Relaxed structures: Fm-3m LaSb(100) on P42/mnm IrO2(100)

4 cells of LaSb(100) on 6 of IrO2(100), with [001] along [001]; the film is strained by +2.5% and −3.4% in the plane and +0.4% along its normal. The learned potential PET-MAD placed the film on the substrate, for up to three pairs of terminations. DFT then relaxed up to 6 Å on each side of the interface, with the rest of the substrate held and the rest of the film rigid, and the same atoms of each slab alone.

The interface (36 Ir, 16 La, 72 O and 16 Sb atoms), relaxed in r2SCAN+rVV10:
140
Lattice="6.3177 0 0 0 13.4104 0 0 0 38.4" pbc="T T F"
O 3.157 1.662 6.923
O 6.316 1.662 6.923
O 3.157 6.132 6.923
O 6.316 6.132 6.923
O 3.157 10.602 6.923
O 6.316 10.602 6.923
Ir 1.576 2.199 7.926
Ir 4.735 2.199 7.926
Ir 1.576 6.669 7.926
Ir 4.735 6.669 7.926
Ir 1.576 11.139 7.926
Ir 4.735 11.139 7.926
O 3.156 3.123 8.775
O 6.315 3.123 8.775
O 3.156 7.593 8.775
O 6.315 7.593 8.775
O 3.156 12.063 8.775
O 6.315 12.063 8.775
O 1.58 0.891 9.324
O 4.739 0.891 9.324
O 1.58 5.361 9.324
O 4.739 5.361 9.324
O 1.58 9.831 9.324
O 4.739 9.831 9.324
Ir 0 0.009 10.168
Ir 3.159 0.009 10.168
Ir 0 4.479 10.168
Ir 3.159 4.479 10.168
Ir 0 8.95 10.168
Ir 3.159 8.95 10.168
O 1.58 3.613 11.038
O 4.739 3.613 11.038
O 1.58 8.083 11.038
O 4.739 8.083 11.038
O 1.58 12.553 11.038
O 4.739 12.553 11.038
O 0 1.378 11.558
O 3.158 1.378 11.558
O 0 5.848 11.558
O 3.158 5.848 11.558
O 0 10.318 11.558
O 3.158 10.318 11.558
Ir 1.579 2.235 12.425
Ir 4.738 2.235 12.425
Ir 1.579 6.705 12.425
Ir 4.738 6.705 12.425
Ir 1.579 11.175 12.425
Ir 4.738 11.175 12.425
O 0 3.09 13.28
O 3.159 3.09 13.28
O 0 7.56 13.28
O 3.159 7.56 13.28
O 0 12.03 13.28
O 3.159 12.03 13.28
O 1.579 0.855 13.805
O 4.738 0.855 13.805
O 1.579 5.325 13.805
O 4.738 5.325 13.805
O 1.579 9.795 13.805
O 4.738 9.795 13.805
Ir 0.001 0.026 14.644
Ir 3.161 0.025 14.644
Ir 3.156 4.459 14.681
Ir 6.31 4.462 14.681
Ir 0.005 8.916 14.668
Ir 3.161 8.917 14.665
O 1.582 12.58 15.449
O 4.746 12.591 15.446
O 1.573 3.585 15.527
O 4.729 3.564 15.502
O 1.589 8.043 15.53
O 4.731 8.034 15.536
O 0.036 10.339 15.98
O 3.167 10.344 15.968
O 3.171 1.353 16.086
O 6.313 1.351 16.084
O 3.146 5.781 16.119
O 6.281 5.81 16.099
Ir 1.61 11.23 16.808
Ir 4.758 11.217 16.772
Ir 1.59 2.218 16.926
Ir 1.549 6.669 16.94
Ir 4.74 2.232 16.952
Ir 4.704 6.674 16.985
O 3.242 12.129 17.583
O 6.292 12.118 17.595
O 3.143 3.156 17.732
O 6.304 3.176 17.656
O 3.096 7.53 17.85
O 0.016 7.582 17.822
O 4.757 9.766 18.031
O 1.64 9.941 18.197
O 1.642 0.812 18.301
O 1.398 5.374 18.511
O 4.812 1.03 18.591
O 4.712 5.446 18.639
Ir 3.216 9.172 19.138
Ir 0.007 9.351 19.154
Ir 0.152 13.309 19.21
Ir 3.169 13.327 19.212
Ir 3.01 4.48 19.319
Ir 6.159 4.118 19.424
O 1.663 12.066 19.649
O 1.55 3.16 19.846
O 4.417 3.324 20.123
La 0.231 6.767 20.085
O 4.809 8.371 20.122
O 4.811 12.488 20.19
O 1.605 8.667 20.337
Sb 4.743 10.535 20.851
La 4.951 1.385 21.102
Sb 3.345 6.346 21.419
La 1.602 10.671 21.418
Sb 1.76 0.53 21.482
La 2.039 3.613 21.934
Sb 5.477 4.727 22.233
Sb 4.945 0.134 24.703
La 1.79 0.099 24.83
La 1.767 6.752 24.79
Sb 1.755 10.14 24.78
La 4.914 10.155 24.918
Sb 4.927 6.918 24.995
Sb 1.841 3.396 25.109
La 4.994 3.424 25.084
Sb 1.785 0.079 28.173
La 4.946 0.081 28.206
La 1.788 3.434 28.206
Sb 4.944 3.431 28.173
Sb 1.785 6.784 28.173
La 4.946 6.786 28.206
La 1.788 10.139 28.206
Sb 4.944 10.136 28.173
La 1.788 0.082 31.332
La 4.947 3.435 31.332
La 1.788 6.787 31.332
La 4.947 10.14 31.332
Sb 4.947 0.082 31.506
Sb 1.788 3.435 31.506
Sb 4.947 6.788 31.506
Sb 1.788 10.14 31.506

The strained slab of Fm-3m LaSb(100) alone (16 La and 16 Sb atoms), relaxed in r2SCAN+rVV10:
32
Lattice="6.3177 0 0 0 13.4104 0 0 0 23.04" pbc="T T F"
Sb 1.798 0.119 6.583
Sb 4.957 3.472 6.583
Sb 1.799 6.825 6.583
Sb 4.957 10.177 6.583
La 4.957 0.118 6.712
La 1.798 3.471 6.712
La 4.957 6.823 6.712
La 1.798 10.176 6.712
La 1.795 0.114 9.864
Sb 4.954 0.116 9.902
Sb 1.796 3.469 9.902
La 4.955 3.467 9.864
La 1.796 6.82 9.863
Sb 4.954 6.821 9.902
Sb 1.795 10.174 9.902
La 4.954 10.173 9.863
Sb 1.792 0.107 13.134
Sb 4.951 3.46 13.134
Sb 1.792 6.812 13.134
Sb 4.951 10.165 13.134
La 4.953 0.109 13.167
La 1.794 3.462 13.167
La 4.953 6.815 13.167
La 1.794 10.167 13.167
La 1.795 0.11 16.294
La 4.954 3.463 16.294
La 1.795 6.816 16.294
La 4.954 10.168 16.294
Sb 4.954 0.111 16.467
Sb 1.795 3.463 16.467
Sb 4.954 6.816 16.467
Sb 1.795 10.169 16.467
